Relaxed surfaces of BeIr10Zn9 (Cm)

Miller indices refer to the conventional cell with roughly a = 16.6 Å, b = 2.8 Å, c = 12.1 Å, beta = 101.4°. A slab's termination, or an adsorbate's site, needn't be the most stable one. Unless it was free, the lattice is the bulk crystal's, which may come from another functional.

A (20-3) slab (2 Be, 20 Ir and 18 Zn atoms), relaxed in r2SCAN with the first 10 atoms held:
40
Lattice="2.773 0 0 1.3865 25.5858 0 0 0 21.6457" pbc="T T F"
Zn 2.773 3.068 10.542
Zn 1.387 8.124 10.565
Zn 2.773 13.285 10.641
Zn 1.387 18.335 10.639
Be 2.773 23.44 10.586
Zn 1.387 5.529 11.005
Zn 2.773 0.449 11.075
Zn 2.773 10.662 11.071
Zn 1.387 15.748 11.104
Zn 2.773 20.837 11.082
Zn 1.387 7.884 7.347
Zn 2.773 2.651 7.382
Zn 2.773 12.982 7.39
Zn 1.387 18.115 7.412
Zn 2.773 23.129 7.439
Ir 1.387 4.304 8.708
Ir 2.773 9.45 8.771
Ir 1.387 14.56 8.808
Ir 2.773 19.704 8.808
Ir 2.773 6.47 8.898
Ir 1.387 24.667 8.947
Ir 1.387 1.284 8.969
Ir 1.387 11.616 8.988
Ir 2.773 16.724 8.978
Ir 1.387 21.897 9.153
Ir 1.387 22.583 12.42
Ir 1.387 2.104 12.695
Ir 2.773 7.196 12.66
Ir 1.387 12.317 12.746
Ir 2.773 4.263 12.841
Ir 2.773 17.425 12.779
Ir 2.773 24.699 12.805
Ir 1.387 9.358 12.873
Ir 2.773 14.504 12.924
Ir 1.387 19.602 12.929
Be 1.387 16.028 13.87
Zn 2.773 0.686 14.229
Zn 2.773 21.352 14.159
Zn 1.387 5.837 14.263
Zn 2.773 10.92 14.31

A (20-3) slab with Cl added as an adsorbate (4 Be, 1 Cl, 40 Ir and 36 Zn atoms), relaxed in r2SCAN with the first 50 atoms held:
81
Lattice="5.546 0 0 1.3865 25.5858 0 0 0 21.6457" pbc="T T F"
Zn 1.387 5.837 6.133
Zn 4.16 5.837 6.133
Zn 2.773 10.92 6.085
Zn 5.546 10.92 6.085
Zn 2.773 0.686 6.167
Zn 5.546 0.686 6.167
Zn 2.773 21.352 6.237
Zn 5.546 21.352 6.237
Be 1.387 16.028 6.526
Be 4.16 16.028 6.526
Ir 1.387 9.358 7.523
Ir 4.16 9.358 7.523
Ir 2.773 14.504 7.472
Ir 5.546 14.504 7.472
Ir 1.387 19.602 7.466
Ir 4.16 19.602 7.466
Ir 2.773 4.263 7.554
Ir 5.546 4.263 7.554
Ir 1.387 12.317 7.65
Ir 4.16 12.317 7.65
Ir 2.773 17.425 7.617
Ir 5.546 17.425 7.617
Ir 2.773 24.699 7.591
Ir 5.546 24.699 7.591
Ir 1.387 2.104 7.701
Ir 4.16 2.104 7.701
Ir 2.773 7.196 7.736
Ir 5.546 7.196 7.736
Ir 1.387 22.583 7.976
Ir 4.16 22.583 7.976
Zn 2.773 0.449 9.32
Zn 5.546 0.449 9.32
Zn 2.773 10.662 9.325
Zn 5.546 10.662 9.325
Zn 1.387 15.748 9.292
Zn 4.16 15.748 9.292
Zn 2.773 20.837 9.314
Zn 5.546 20.837 9.314
Zn 1.387 5.529 9.391
Zn 4.16 5.529 9.391
Zn 1.387 8.124 9.83
Zn 4.16 8.124 9.83
Zn 2.773 13.285 9.755
Zn 5.546 13.285 9.755
Zn 1.387 18.335 9.757
Zn 4.16 18.335 9.757
Be 2.773 23.44 9.81
Be 5.546 23.44 9.81
Zn 2.773 3.068 9.854
Zn 5.546 3.068 9.854
Ir 1.386 21.905 11.235
Ir 4.159 21.908 11.313
Ir 1.384 1.258 11.422
Ir 4.159 1.258 11.422
Ir 1.385 11.617 11.404
Ir 4.159 11.617 11.404
Ir 2.771 16.726 11.418
Ir 5.546 16.726 11.419
Ir 1.385 24.639 11.413
Ir 2.772 6.466 11.496
Ir 5.546 6.465 11.494
Ir 4.158 24.65 11.489
Ir 2.771 9.454 11.628
Ir 5.545 9.454 11.627
Ir 1.385 14.565 11.59
Ir 4.158 14.565 11.59
Ir 2.77 19.728 11.596
Ir 5.544 19.728 11.595
Ir 1.385 4.301 11.69
Ir 4.158 4.302 11.689
Zn 2.772 2.637 12.999
Zn 5.544 2.637 12.999
Zn 1.385 7.879 13.045
Zn 4.159 7.88 13.045
Zn 2.772 12.979 13.004
Zn 5.545 12.98 13.004
Zn 1.385 18.127 12.975
Zn 4.158 18.123 12.975
Zn 2.763 23.125 13.056
Zn 5.554 23.125 13.056
Cl 1.387 23.087 14.933

A (20-3) slab with OH added as an adsorbate (4 Be, 1 H, 40 Ir, 1 O and 36 Zn atoms), relaxed in r2SCAN with the first 50 atoms held:
82
Lattice="5.546 0 0 1.3865 25.5858 0 0 0 21.6457" pbc="T T F"
Zn 2.773 2.651 6.132
Zn 5.546 2.651 6.132
Zn 1.387 7.884 6.097
Zn 4.16 7.884 6.097
Zn 2.773 12.982 6.14
Zn 5.546 12.982 6.14
Zn 1.387 18.115 6.162
Zn 4.16 18.115 6.162
Zn 2.773 23.129 6.189
Zn 5.546 23.129 6.189
Ir 1.387 4.304 7.458
Ir 4.16 4.304 7.458
Ir 2.773 9.45 7.521
Ir 5.546 9.45 7.521
Ir 2.773 6.47 7.648
Ir 5.546 6.47 7.648
Ir 1.387 14.56 7.558
Ir 4.16 14.56 7.558
Ir 2.773 19.704 7.558
Ir 5.546 19.704 7.558
Ir 1.387 1.284 7.719
Ir 4.16 1.284 7.719
Ir 1.387 11.616 7.738
Ir 4.16 11.616 7.738
Ir 2.773 16.724 7.728
Ir 5.546 16.724 7.728
Ir 1.387 24.667 7.697
Ir 4.16 24.667 7.697
Ir 1.387 21.897 7.903
Ir 4.16 21.897 7.903
Zn 2.773 3.068 9.292
Zn 5.546 3.068 9.292
Zn 1.387 8.124 9.315
Zn 4.16 8.124 9.315
Be 2.773 23.44 9.336
Be 5.546 23.44 9.336
Zn 2.773 13.285 9.391
Zn 5.546 13.285 9.391
Zn 1.387 18.335 9.389
Zn 4.16 18.335 9.389
Zn 2.773 0.449 9.825
Zn 5.546 0.449 9.825
Zn 1.387 5.529 9.755
Zn 4.16 5.529 9.755
Zn 2.773 10.662 9.821
Zn 5.546 10.662 9.821
Zn 2.773 20.837 9.832
Zn 5.546 20.837 9.832
Zn 1.387 15.748 9.854
Zn 4.16 15.748 9.854
Ir 1.389 22.576 11.169
Ir 4.158 22.577 11.168
Ir 1.388 2.104 11.442
Ir 4.161 2.104 11.441
Ir 2.774 7.197 11.406
Ir 5.546 7.195 11.407
Ir 2.773 17.392 11.441
Ir 1.374 12.353 11.504
Ir 4.176 12.353 11.505
Ir 2.774 24.691 11.55
Ir 2.775 4.262 11.593
Ir 5.549 4.262 11.593
Ir 1.387 9.358 11.62
Ir 4.16 9.359 11.62
Ir 2.777 14.516 11.588
Ir 5.546 17.326 11.633
Ir 5.548 24.69 11.554
Ir 1.368 19.533 11.676
Ir 4.179 19.533 11.676
Ir 5.549 14.565 11.757
Zn 2.774 21.283 12.863
Zn 5.547 21.325 12.876
Zn 2.774 0.681 12.971
Zn 5.548 0.681 12.972
Zn 1.389 5.842 13.013
Zn 4.16 5.841 13.013
Zn 2.774 10.939 13.03
Zn 5.548 10.922 13.049
Be 1.641 16.064 12.953
Be 3.909 16.066 12.954
O 2.775 16.047 14.135
H 2.776 15.309 14.751

A (20-3) slab with OH added as an adsorbate (4 Be, 1 H, 40 Ir, 1 O and 36 Zn atoms), relaxed in r2SCAN with the first 50 atoms held:
82
Lattice="5.546 0 0 1.3865 25.5858 0 0 0 21.6457" pbc="T T F"
Zn 1.387 5.837 6.133
Zn 4.16 5.837 6.133
Zn 2.773 10.92 6.085
Zn 5.546 10.92 6.085
Zn 2.773 0.686 6.167
Zn 5.546 0.686 6.167
Zn 2.773 21.352 6.237
Zn 5.546 21.352 6.237
Be 1.387 16.028 6.526
Be 4.16 16.028 6.526
Ir 1.387 9.358 7.523
Ir 4.16 9.358 7.523
Ir 2.773 14.504 7.472
Ir 5.546 14.504 7.472
Ir 1.387 19.602 7.466
Ir 4.16 19.602 7.466
Ir 2.773 4.263 7.554
Ir 5.546 4.263 7.554
Ir 1.387 12.317 7.65
Ir 4.16 12.317 7.65
Ir 2.773 17.425 7.617
Ir 5.546 17.425 7.617
Ir 2.773 24.699 7.591
Ir 5.546 24.699 7.591
Ir 1.387 2.104 7.701
Ir 4.16 2.104 7.701
Ir 2.773 7.196 7.736
Ir 5.546 7.196 7.736
Ir 1.387 22.583 7.976
Ir 4.16 22.583 7.976
Zn 2.773 0.449 9.32
Zn 5.546 0.449 9.32
Zn 2.773 10.662 9.325
Zn 5.546 10.662 9.325
Zn 1.387 15.748 9.292
Zn 4.16 15.748 9.292
Zn 2.773 20.837 9.314
Zn 5.546 20.837 9.314
Zn 1.387 5.529 9.391
Zn 4.16 5.529 9.391
Zn 1.387 8.124 9.83
Zn 4.16 8.124 9.83
Zn 2.773 13.285 9.755
Zn 5.546 13.285 9.755
Zn 1.387 18.335 9.757
Zn 4.16 18.335 9.757
Be 2.773 23.44 9.81
Be 5.546 23.44 9.81
Zn 2.773 3.068 9.854
Zn 5.546 3.068 9.854
Ir 1.386 21.907 11.217
Ir 4.158 21.913 11.321
Ir 1.383 1.256 11.429
Ir 4.158 1.256 11.429
Ir 1.385 11.619 11.404
Ir 4.159 11.618 11.404
Ir 2.771 16.727 11.417
Ir 5.546 16.727 11.418
Ir 1.384 24.636 11.396
Ir 2.772 6.47 11.495
Ir 5.545 6.468 11.493
Ir 4.157 24.646 11.495
Ir 2.771 9.455 11.628
Ir 5.545 9.456 11.627
Ir 1.385 14.565 11.59
Ir 4.158 14.566 11.59
Ir 2.77 19.732 11.598
Ir 5.544 19.732 11.597
Ir 1.385 4.305 11.688
Ir 4.158 4.305 11.687
Zn 2.772 2.642 12.999
Zn 5.544 2.644 12.998
Zn 1.384 7.881 13.046
Zn 4.16 7.882 13.045
Zn 2.772 12.98 13.005
Zn 5.545 12.981 13.005
Zn 1.384 18.128 12.973
Zn 4.158 18.123 12.974
Zn 2.755 23.108 13.068
Zn 5.562 23.109 13.068
O 1.387 23.11 14.485
H 1.387 23.914 15.015

A (20-3) slab with OH added as an adsorbate (4 Be, 1 H, 40 Ir, 1 O and 36 Zn atoms), relaxed in r2SCAN with the first 50 atoms held:
82
Lattice="5.546 0 0 1.3865 25.5858 0 0 0 21.6457" pbc="T T F"
Zn 2.773 2.651 6.132
Zn 5.546 2.651 6.132
Zn 1.387 7.884 6.097
Zn 4.16 7.884 6.097
Zn 2.773 12.982 6.14
Zn 5.546 12.982 6.14
Zn 1.387 18.115 6.162
Zn 4.16 18.115 6.162
Zn 2.773 23.129 6.189
Zn 5.546 23.129 6.189
Ir 1.387 4.304 7.458
Ir 4.16 4.304 7.458
Ir 2.773 9.45 7.521
Ir 5.546 9.45 7.521
Ir 2.773 6.47 7.648
Ir 5.546 6.47 7.648
Ir 1.387 14.56 7.558
Ir 4.16 14.56 7.558
Ir 2.773 19.704 7.558
Ir 5.546 19.704 7.558
Ir 1.387 1.284 7.719
Ir 4.16 1.284 7.719
Ir 1.387 11.616 7.738
Ir 4.16 11.616 7.738
Ir 2.773 16.724 7.728
Ir 5.546 16.724 7.728
Ir 1.387 24.667 7.697
Ir 4.16 24.667 7.697
Ir 1.387 21.897 7.903
Ir 4.16 21.897 7.903
Zn 2.773 3.068 9.292
Zn 5.546 3.068 9.292
Zn 1.387 8.124 9.315
Zn 4.16 8.124 9.315
Be 2.773 23.44 9.336
Be 5.546 23.44 9.336
Zn 2.773 13.285 9.391
Zn 5.546 13.285 9.391
Zn 1.387 18.335 9.389
Zn 4.16 18.335 9.389
Zn 2.773 0.449 9.825
Zn 5.546 0.449 9.825
Zn 1.387 5.529 9.755
Zn 4.16 5.529 9.755
Zn 2.773 10.662 9.821
Zn 5.546 10.662 9.821
Zn 2.773 20.837 9.832
Zn 5.546 20.837 9.832
Zn 1.387 15.748 9.854
Zn 4.16 15.748 9.854
Ir 1.387 22.583 11.165
Ir 4.16 22.585 11.161
Ir 1.388 2.106 11.44
Ir 4.161 2.106 11.441
Ir 2.774 7.198 11.406
Ir 5.547 7.197 11.406
Ir 1.387 12.331 11.495
Ir 4.161 12.356 11.487
Ir 2.759 17.381 11.518
Ir 5.563 17.38 11.523
Ir 2.775 4.263 11.593
Ir 5.548 4.263 11.593
Ir 1.387 9.358 11.626
Ir 4.16 9.358 11.626
Ir 2.774 24.697 11.556
Ir 5.548 24.696 11.556
Ir 2.761 14.527 11.66
Ir 5.564 14.529 11.664
Ir 4.161 19.547 11.668
Ir 1.388 19.56 11.688
Be 4.157 16.023 12.661
Zn 2.781 21.322 12.873
Zn 5.541 21.323 12.873
Zn 2.774 0.687 12.975
Zn 5.547 0.688 12.975
Zn 1.388 5.842 13.013
Zn 4.161 5.843 13.013
Zn 2.779 10.939 13.04
Zn 5.542 10.938 13.042
Be 1.394 16.066 13.049
O 1.43 16.081 14.515
H 1.433 16.896 15.015

A (20-3) slab (4 Be, 40 Ir and 36 Zn atoms), relaxed in r2SCAN with the first 50 atoms held:
80
Lattice="5.546 0 0 1.3865 25.5858 0 0 0 21.6457" pbc="T T F"
Zn 2.773 2.651 6.132
Zn 5.546 2.651 6.132
Zn 1.387 7.884 6.097
Zn 4.16 7.884 6.097
Zn 2.773 12.982 6.14
Zn 5.546 12.982 6.14
Zn 1.387 18.115 6.162
Zn 4.16 18.115 6.162
Zn 2.773 23.129 6.189
Zn 5.546 23.129 6.189
Ir 1.387 4.304 7.458
Ir 4.16 4.304 7.458
Ir 2.773 9.45 7.521
Ir 5.546 9.45 7.521
Ir 2.773 6.47 7.648
Ir 5.546 6.47 7.648
Ir 1.387 14.56 7.558
Ir 4.16 14.56 7.558
Ir 2.773 19.704 7.558
Ir 5.546 19.704 7.558
Ir 1.387 1.284 7.719
Ir 4.16 1.284 7.719
Ir 1.387 11.616 7.738
Ir 4.16 11.616 7.738
Ir 2.773 16.724 7.728
Ir 5.546 16.724 7.728
Ir 1.387 24.667 7.697
Ir 4.16 24.667 7.697
Ir 1.387 21.897 7.903
Ir 4.16 21.897 7.903
Zn 2.773 3.068 9.292
Zn 5.546 3.068 9.292
Zn 1.387 8.124 9.315
Zn 4.16 8.124 9.315
Be 2.773 23.44 9.336
Be 5.546 23.44 9.336
Zn 2.773 13.285 9.391
Zn 5.546 13.285 9.391
Zn 1.387 18.335 9.389
Zn 4.16 18.335 9.389
Zn 2.773 0.449 9.825
Zn 5.546 0.449 9.825
Zn 1.387 5.529 9.755
Zn 4.16 5.529 9.755
Zn 2.773 10.662 9.821
Zn 5.546 10.662 9.821
Zn 2.773 20.837 9.832
Zn 5.546 20.837 9.832
Zn 1.387 15.748 9.854
Zn 4.16 15.748 9.854
Ir 1.386 22.587 11.161
Ir 4.161 22.587 11.161
Ir 1.388 2.103 11.442
Ir 4.161 2.103 11.442
Ir 2.774 7.19 11.408
Ir 5.547 7.191 11.407
Ir 1.387 12.315 11.493
Ir 4.16 12.315 11.493
Ir 2.775 17.424 11.526
Ir 5.549 17.423 11.527
Ir 2.775 4.261 11.593
Ir 5.548 4.261 11.593
Ir 1.387 9.352 11.625
Ir 4.16 9.352 11.625
Ir 2.774 24.699 11.557
Ir 5.547 24.7 11.558
Ir 2.775 14.499 11.675
Ir 5.547 14.5 11.674
Ir 1.389 19.597 11.677
Ir 4.161 19.597 11.677
Be 1.389 16.024 12.614
Be 4.161 16.025 12.614
Zn 5.547 21.346 12.896
Zn 2.774 21.353 12.898
Zn 2.774 0.687 12.98
Zn 5.547 0.687 12.98
Zn 1.388 5.837 13.016
Zn 4.161 5.838 13.016
Zn 2.774 10.92 13.059
Zn 5.546 10.921 13.056
